Relaxed surfaces of GeS2Li3 (P-3m1)

Miller indices refer to the conventional cell with roughly a = 4.1 Å, c = 44.5 Å. A slab's termination, or an adsorbate's site, needn't be the most stable one. Unless it was free, the lattice is the bulk crystal's, which may come from another functional.

A (0001) slab (6 Ge, 18 Li and 12 S atoms), relaxed in r2SCAN with the first 28 atoms held:
36
Lattice="4.0728 0 0 -2.0364 3.5271 0 0 0 56.484" pbc="T T F"
S 0 2.351 12.743
Li 0 0 13.216
Li 0 2.351 15.343
S 0 0 15.815
Ge 0 0 18.048
Ge 2.036 1.176 18.818
S 2.036 1.176 21.047
Li 0 2.351 21.632
Li 2.036 1.176 23.484
S 0 2.351 24.218
Li 0 0 25.039
Li 0 2.351 26.68
S 0 0 27.494
Li 2.036 1.176 28.305
Li 0 0 29.952
S 2.036 1.176 30.764
Li 0 2.351 31.575
Li 2.036 1.176 33.222
S 0 2.351 34.033
Li 0 0 34.844
Li 0 2.351 36.491
S 0 0 37.303
Li 2.036 1.176 38.117
Li 0 0 39.758
S 2.036 1.176 40.579
Li 0 2.351 41.313
Li 2.036 1.176 43.165
S 0 2.351 43.75
Li 0 0 7.217
S 2.036 1.176 7.486
Ge 2.036 1.176 9.725
Ge 0 2.351 10.511
Ge 0 2.351 45.978
Ge 0 0 46.759
S 0 0 48.999
Li 2.036 1.176 49.268

A (0001) slab (6 Ge, 18 Li and 12 S atoms), relaxed in r2SCAN:
36
Lattice="4.0728 0 0 -2.0364 3.5271 0 0 0 56.9643" pbc="T T F"
Li 2.036 1.176 7.186
S 0 2.351 7.823
Li 0 0 8.671
Li 0 2.351 10.294
S 0 0 11.116
Li 2.036 1.176 11.929
Li 0 0 13.571
S 2.036 1.176 14.391
Li 0 2.351 15.125
Li 2.036 1.176 16.977
S 0 2.351 17.562
Ge 0 2.351 19.79
Ge 0 0 20.558
S 0 0 22.791
Li 2.036 1.176 23.264
Li 0 0 25.39
S 2.036 1.176 25.863
Ge 2.036 1.176 28.095
Ge 0 2.351 28.869
S 0 2.351 31.101
Li 0 0 31.574
Li 0 2.351 33.7
S 0 0 34.173
Ge 0 0 36.406
Ge 2.036 1.176 37.174
S 2.036 1.176 39.403
Li 0 2.351 39.987
Li 2.036 1.176 41.839
S 0 2.351 42.573
Li 0 0 43.393
Li 0 2.351 45.035
S 0 0 45.848
Li 2.036 1.176 46.67
Li 0 0 48.293
S 2.036 1.176 49.141
Li 0 2.351 49.778

A (10-14) slab (24 Ge, 72 Li and 48 S atoms), relaxed in r2SCAN:
144
Lattice="4.0728 0 0 0 46.7313 0 0 0 26.6109" pbc="T T F"
Li 2.036 29.334 7.269
Li 0 25.953 7.458
Ge 0 34.841 7.482
Li 2.036 37.973 7.46
Li 2.036 22.492 7.576
Li 0 19.027 7.68
Ge 0 43.498 7.658
Li 2.036 46.632 7.666
Li 2.036 15.559 7.781
S 2.036 31.646 7.805
Ge 0 5.424 7.855
Li 0 12.097 7.864
Li 2.036 8.601 7.984
S 0 28.281 8.04
S 2.036 40.299 8.003
S 0 37.007 8.122
S 2.036 2.232 8.192
S 2.036 24.822 8.163
S 0 21.36 8.266
S 0 45.661 8.32
S 2.036 17.892 8.368
Ge 2.036 33.764 8.394
S 0 14.423 8.47
S 0 7.586 8.588
S 2.036 10.958 8.582
Ge 2.036 42.429 8.592
Ge 2.036 4.359 8.806
Li 0 30.803 8.787
Li 2.036 27.165 8.924
Li 0 23.702 9.047
Li 0 39.629 9.049
Li 0 1.553 9.24
Li 2.036 20.233 9.152
Li 0 16.764 9.255
Li 2.036 13.295 9.36
Li 0 9.901 9.489
Li 0 28.315 10.467
Li 0 36.771 10.539
Li 2.036 24.913 10.63
Li 0 21.436 10.736
Li 0 45.406 10.733
Li 2.036 17.963 10.84
Li 0 14.49 10.944
Ge 2.036 33.859 10.919
Li 0 7.405 11.05
Li 2.036 11.024 11.055
Ge 2.036 42.489 11.118
S 0 30.642 11.235
Ge 2.036 4.379 11.327
S 2.036 27.271 11.392
S 0 39.25 11.437
S 0 23.785 11.499
S 0 1.145 11.628
S 2.036 20.307 11.6
S 2.036 35.996 11.557
S 0 16.833 11.702
S 2.036 13.358 11.807
S 2.036 44.624 11.758
S 0 9.868 11.903
Ge 0 32.771 11.853
S 2.036 6.5 11.99
Ge 0 41.393 12.053
Li 0 26.131 12.234
Li 2.036 29.723 12.173
Ge 0 3.285 12.256
Li 2.036 22.653 12.343
Li 0 19.178 12.448
Li 2.036 38.46 12.44
Li 2.036 0.358 12.635
Li 2.036 15.705 12.554
Li 0 12.227 12.657
Li 2.036 8.821 12.785
Li 2.036 27.262 13.826
Li 0 23.856 13.954
Li 2.036 35.725 13.976
Li 2.036 20.378 14.057
Li 0 16.905 14.163
Li 2.036 44.354 14.171
Li 2.036 13.43 14.268
Li 2.036 6.36 14.437
Li 0 9.952 14.377
Ge 0 32.798 14.355
S 2.036 29.582 14.621
Ge 0 41.421 14.558
S 0 26.215 14.708
Ge 0 3.311 14.758
S 2.036 22.724 14.804
S 0 19.25 14.908
S 2.036 38.19 14.853
S 2.036 15.775 15.011
S 0 34.938 14.983
S 2.036 0.087 15.054
S 0 12.298 15.112
S 2.036 8.811 15.219
S 0 43.564 15.174
Ge 2.036 31.704 15.284
S 0 5.441 15.376
Ge 2.036 40.325 15.493
Li 2.036 25.059 15.556
Li 0 28.678 15.561
Ge 2.036 2.224 15.692
Li 0 21.592 15.667
Li 2.036 18.12 15.771
Li 0 14.647 15.875
Li 0 37.408 15.878
Li 2.036 11.169 15.981
Li 0 7.768 16.144
Li 0 46.042 16.072
Li 0 26.182 17.122
Li 2.036 22.787 17.251
Li 0 19.319 17.356
Li 0 34.529 17.371
Li 2.036 15.85 17.459
Li 0 12.381 17.564
Li 0 43.185 17.562
Li 2.036 8.918 17.687
Li 0 5.279 17.824
Ge 2.036 31.724 17.805
S 2.036 25.125 18.029
S 0 28.497 18.023
Ge 2.036 40.385 18.018
S 0 21.659 18.141
Ge 2.036 2.319 18.217
S 2.036 18.19 18.243
S 0 14.723 18.344
S 0 37.153 18.291
S 2.036 11.261 18.448
S 2.036 33.85 18.419
S 0 45.806 18.489
S 0 7.802 18.571
Li 2.036 27.482 18.627
S 2.036 42.515 18.608
Li 0 23.985 18.747
S 2.036 4.437 18.806
Li 2.036 20.524 18.83
Ge 0 30.658 18.756
Li 0 17.056 18.931
Li 2.036 36.182 18.945
Li 2.036 13.59 19.035
Ge 0 39.316 18.953
Ge 0 1.241 19.129
Li 0 10.129 19.153
Li 2.036 44.84 19.151
Li 2.036 6.748 19.342

A (10-15) slab (24 Ge, 72 Li and 48 S atoms), relaxed in r2SCAN with the first 55 atoms held:
144
Lattice="4.0728 0 0 2.0364 47.9143 0 0 0 27.2696" pbc="T T F"
S 2.036 3.994 11.266
Ge 4.073 7.219 11.278
Li 2.036 42.442 11.312
Li 4.073 13.869 11.382
Li 2.036 17.339 11.491
Li 4.073 20.812 11.601
Li 2.036 24.284 11.711
Li 4.073 27.76 11.823
Li 2.036 31.164 11.906
Ge 2.036 6.07 12.088
S 4.073 9.291 12.099
Li 4.073 3.122 12.185
S 2.036 12.673 12.173
S 4.073 16.152 12.285
S 2.036 19.624 12.396
S 4.073 23.097 12.506
S 2.036 26.57 12.616
S 4.073 30.049 12.729
Li 2.036 39.599 12.716
S 2.036 33.43 12.803
Ge 4.073 36.651 12.813
Li 4.073 11.557 12.996
Li 2.036 14.962 13.079
Li 4.073 18.437 13.19
Li 2.036 21.91 13.3
Li 4.073 25.383 13.411
Li 2.036 28.852 13.52
Li 4.073 0.279 13.589
Ge 2.036 35.502 13.623
S 4.073 38.727 13.635
Li 4.073 32.453 13.681
S 2.036 42.017 13.673
Ge 4.073 45.245 13.686
S 4.073 2.696 14.546
Li 4.073 8.97 14.5
Ge 2.036 44.093 14.495
S 4.073 47.321 14.508
Ge 2.036 5.921 14.558
Li 4.073 41.144 14.592
Li 2.036 12.571 14.661
Li 4.073 16.041 14.77
Li 2.036 19.513 14.881
Li 4.073 22.986 14.991
Li 2.036 26.462 15.102
Li 4.073 29.866 15.185
Ge 4.073 4.772 15.368
S 2.036 7.993 15.378
Li 2.036 1.824 15.465
S 4.073 11.374 15.452
S 2.036 14.853 15.565
S 4.073 18.326 15.675
S 2.036 21.799 15.785
S 4.073 25.272 15.895
S 2.036 28.751 16.008
Li 4.073 38.301 15.995
S 2.036 44.656 6.997
Ge 4.073 47.879 7.052
Li 4.073 3.069 7.277
Ge 2.036 46.685 7.788
S 2.036 2.059 7.863
S 4.073 5.342 7.942
Ge 2.036 8.52 7.872
Li 4.073 44.078 8
Li 4.073 11.663 8.192
Li 2.036 15.154 8.265
Li 4.073 18.608 8.397
Li 2.036 22.073 8.51
Li 4.073 25.543 8.62
Li 2.036 29.019 8.73
Ge 4.073 7.402 8.755
S 2.036 10.621 8.753
Li 4.073 32.429 8.799
Li 2.036 4.602 8.932
S 4.073 13.972 8.918
S 2.036 17.432 9.019
S 4.073 20.898 9.131
S 2.036 24.367 9.243
S 4.073 27.837 9.355
Ge 2.036 37.901 9.421
S 2.036 31.311 9.477
S 4.073 34.711 9.489
Li 2.036 12.869 9.764
Li 4.073 16.253 9.839
Li 4.073 40.922 9.757
Li 2.036 19.717 9.947
Li 4.073 23.185 10.055
Li 2.036 1.59 10.246
Li 2.036 26.657 10.162
Li 4.073 30.127 10.267
Ge 4.073 36.767 10.284
S 2.036 40.006 10.337
S 4.073 43.326 10.328
Ge 2.036 46.578 10.319
Li 2.036 33.788 10.384
S 4.073 0.716 11.191
Li 2.036 10.266 11.194
Ge 4.073 45.412 11.174
S 4.073 32.125 16.123
Ge 2.036 35.332 16.134
Li 2.036 10.275 16.292
Li 4.073 13.674 16.359
Li 2.036 17.147 16.466
Li 4.073 20.616 16.574
Li 2.036 24.084 16.683
Li 4.073 27.543 16.781
Li 4.073 46.728 16.848
Li 2.036 31.14 16.991
Ge 4.073 34.172 16.992
S 2.036 37.415 16.981
S 4.073 40.72 16.965
Ge 2.036 43.937 17.02
Li 2.036 39.812 17.556
Li 2.036 7.647 17.794
S 2.036 46 17.835
S 2.036 1.416 17.865
Ge 4.073 4.67 17.902
Li 4.073 11.307 17.915
Ge 4.073 42.814 17.913
Li 2.036 14.772 18.017
Li 4.073 18.24 18.123
Li 2.036 21.704 18.232
Li 4.073 25.161 18.339
Li 4.073 0.395 18.441
Li 2.036 28.531 18.408
Ge 2.036 3.51 18.701
S 4.073 6.72 18.697
S 2.036 10.119 18.714
S 4.073 13.593 18.828
S 2.036 17.06 18.937
S 4.073 20.525 19.047
S 2.036 23.987 19.158
S 4.073 27.439 19.256
Li 2.036 36.659 19.311
Li 4.073 9.007 19.388
S 2.036 30.778 19.437
Li 2.036 12.413 19.456
Ge 4.073 34.054 19.519
Li 4.073 15.886 19.561
Li 2.036 19.35 19.67
Li 4.073 22.81 19.782
Li 2.036 26.258 19.915
Li 4.073 29.735 19.993
Ge 2.036 32.874 20.288
S 4.073 36.082 20.315

A (10-13) slab (18 Ge, 54 Li and 36 S atoms), relaxed in r2SCAN:
108
Lattice="4.0728 0 0 2.0364 45.7901 0 0 0 25.6235" pbc="T T F"
Li 4.073 37.809 7.289
Ge 2.036 34.711 7.571
S 4.073 40.164 7.641
Li 4.073 29.224 7.705
Ge 4.073 42.345 7.936
S 2.036 36.914 8.021
Li 2.036 25.879 8.128
S 4.073 31.554 8.117
Li 4.073 22.438 8.476
Ge 4.073 33.705 8.549
S 2.036 28.238 8.553
Li 2.036 18.993 8.817
Li 2.036 39.616 8.814
S 4.073 24.802 8.903
Li 4.073 15.544 9.159
S 2.036 21.359 9.243
Li 2.036 30.79 9.153
Li 2.036 12.097 9.482
Li 4.073 27.186 9.509
S 4.073 17.911 9.584
Li 4.073 8.614 9.858
S 2.036 14.459 9.924
Li 2.036 23.744 9.862
Ge 2.036 5.419 10.017
Li 2.036 45.677 10.12
Li 4.073 20.298 10.205
S 4.073 11.006 10.281
S 2.036 7.634 10.53
Li 2.036 16.849 10.546
Li 2.036 36.913 10.471
Ge 4.073 42.54 10.476
S 4.073 2.253 10.616
Li 4.073 13.399 10.892
S 4.073 44.777 10.881
Ge 4.073 4.42 11.028
Li 2.036 28.446 10.972
Ge 4.073 33.998 11.069
S 2.036 39.391 11.194
Li 2.036 10.029 11.265
Li 4.073 25.059 11.358
S 4.073 36.177 11.502
S 2.036 30.811 11.619
Ge 2.036 41.607 11.565
Li 2.036 1.624 11.695
Li 2.036 21.606 11.703
Li 4.073 18.157 12.045
S 4.073 27.468 11.956
Ge 2.036 32.982 12.076
S 2.036 23.998 12.298
Li 4.073 38.744 12.312
Li 2.036 14.706 12.388
S 4.073 20.546 12.642
Li 4.073 29.981 12.609
Li 4.073 11.257 12.747
Li 2.036 26.382 12.876
Li 2.036 7.658 13.014
S 2.036 17.094 12.982
Li 4.073 22.933 13.235
S 4.073 13.641 13.325
Li 4.073 44.685 13.311
Ge 4.073 4.657 13.547
Li 2.036 19.482 13.579
S 2.036 10.171 13.668
Li 4.073 16.033 13.921
Li 4.073 36.015 13.928
S 4.073 6.828 14.005
S 2.036 1.463 14.122
Ge 2.036 41.822 14.058
Li 2.036 12.58 14.266
Li 4.073 27.611 14.358
S 2.036 44.039 14.43
Ge 2.036 3.642 14.555
Ge 2.036 33.219 14.596
Li 4.073 9.193 14.651
Li 2.036 24.241 14.732
S 4.073 38.652 14.742
S 2.036 35.387 15.008
Li 4.073 20.79 15.078
S 4.073 30.005 15.094
Ge 4.073 40.89 15.147
Li 4.073 0.726 15.152
S 2.036 26.633 15.343
Li 2.036 17.342 15.419
Li 2.036 37.753 15.504
Ge 4.073 32.22 15.607
S 4.073 23.18 15.699
Li 4.073 13.895 15.762
Li 2.036 29.025 15.765
S 2.036 19.728 16.04
Li 2.036 10.453 16.115
Li 4.073 25.543 16.142
S 4.073 16.28 16.38
Li 4.073 6.85 16.471
Li 2.036 22.095 16.465
S 2.036 12.838 16.72
Li 4.073 18.646 16.806
Li 2.036 43.813 16.81
Ge 2.036 3.934 17.074
S 4.073 9.401 17.071
Li 2.036 15.201 17.148
S 2.036 6.085 17.507
Li 4.073 11.76 17.496
S 4.073 0.725 17.602
Ge 4.073 41.085 17.687
Li 2.036 8.415 17.918
S 4.073 43.265 17.983
Ge 4.073 2.928 18.052
Li 4.073 45.62 18.335
